Relaxed surfaces of GeSiO4 (P3121)

Miller indices refer to the conventional cell with roughly a = 5.0 Å, c = 11.1 Å. A slab's termination, or an adsorbate's site, needn't be the most stable one. Unless it was free, the lattice is the bulk crystal's, which may come from another functional.

A (10-10) slab (18 Ge, 72 O and 18 Si atoms), relaxed in r2SCAN with the first 40 atoms held:
108
Lattice="9.9078 0 0 0 11.0653 0 0 0 26.7706" pbc="T T F"
Si 4.753 1.844 11.24
Si 9.707 1.844 11.24
Ge 4.746 7.377 11.24
Ge 9.7 7.377 11.24
O 0.737 3.087 11.699
O 5.691 3.087 11.699
O 0.777 8.704 11.782
O 5.731 8.704 11.782
O 3.796 1.327 12.442
O 8.75 1.327 12.442
O 3.744 6.776 12.518
O 8.698 6.776 12.518
O 2.95 4.29 12.977
O 7.904 4.29 12.977
O 2.858 9.738 12.983
O 7.812 9.738 12.983
Ge 1.342 3.688 13.205
Ge 6.296 3.688 13.205
Si 1.339 9.221 13.211
Si 6.293 9.221 13.211
Ge 3.819 0 13.565
Ge 8.773 0 13.565
Si 3.816 5.533 13.56
Si 8.77 5.533 13.56
O 0.381 5.015 13.787
O 5.335 5.015 13.787
O 0.473 10.464 13.794
O 5.427 10.464 13.794
O 1.319 2.362 14.329
O 6.273 2.362 14.329
O 1.267 7.978 14.253
O 6.221 7.978 14.253
O 3.254 6.05 14.989
O 8.208 6.05 14.989
O 3.214 0.601 15.072
O 8.168 0.601 15.072
Si 2.276 1.844 15.53
Si 7.23 1.844 15.53
Ge 2.269 7.377 15.53
Ge 7.223 7.377 15.53
O 4.34 3.029 7.351
O 9.458 8.644 7.413
O 7.424 3.367 7.596
O 2.872 9.016 7.636
Ge 1.257 8.423 7.866
Si 5.873 2.984 8.041
O 1.441 6.739 8.096
O 6.014 1.369 8.197
O 1.866 1.7 8.328
O 0.085 4.459 8.362
O 6.06 6.618 8.408
Ge 3.124 2.98 8.634
O 5.337 9.72 8.601
Si 8.984 9.336 8.869
Ge 8.501 3.785 8.953
Si 3.842 9.261 8.978
O 0.702 9.937 8.991
O 7.914 10.508 8.983
O 2.519 4.548 9.095
Si 1.161 5.446 9.064
Ge 6.249 0.01 9.214
O 5.604 4.014 9.249
Ge 1.74 0.358 9.457
Si 6.276 5.548 9.493
O 3.193 10.556 9.746
O 8.856 2.336 9.932
O 7.837 5.075 9.888
O 3.715 7.992 9.962
O 8.795 8.184 9.969
O 3.696 2.221 10.094
O 0.749 6.071 10.522
O 5.768 0.607 10.785
O 0.812 0.635 10.875
O 5.696 5.969 10.977
O 8.184 8.779 15.791
O 3.284 3.057 15.894
O 8.25 3.079 15.987
O 3.221 8.683 16.251
O 6.177 1.466 16.679
O 1.421 1.353 16.836
O 1.36 6.568 16.798
O 6.195 6.761 16.81
O 0.409 9.676 16.885
O 5.672 4.196 17.025
Ge 4.216 3.333 17.31
Si 8.755 9.203 17.278
O 8.084 10.738 17.52
Ge 8.727 3.675 17.559
Si 3.636 9.309 17.708
O 4.995 10.206 17.675
O 0.484 4.244 17.785
O 3.179 4.817 17.779
Si 6.32 5.492 17.793
Ge 1.07 10.969 17.818
Si 1.553 5.417 17.9
Ge 5.599 0.708 18.136
O 7.816 5.033 18.169
O 4.34 1.989 18.439
O 8.533 8.134 18.362
O 2.562 10.298 18.41
O 8.49 2.318 18.576
Si 8.349 0.702 18.729
O 3.918 8.017 18.676
Ge 3.734 6.332 18.903
O 5.349 5.739 19.134
O 9.9 0.32 19.175
O 6.816 0.656 19.418
O 2.027 6.111 19.354
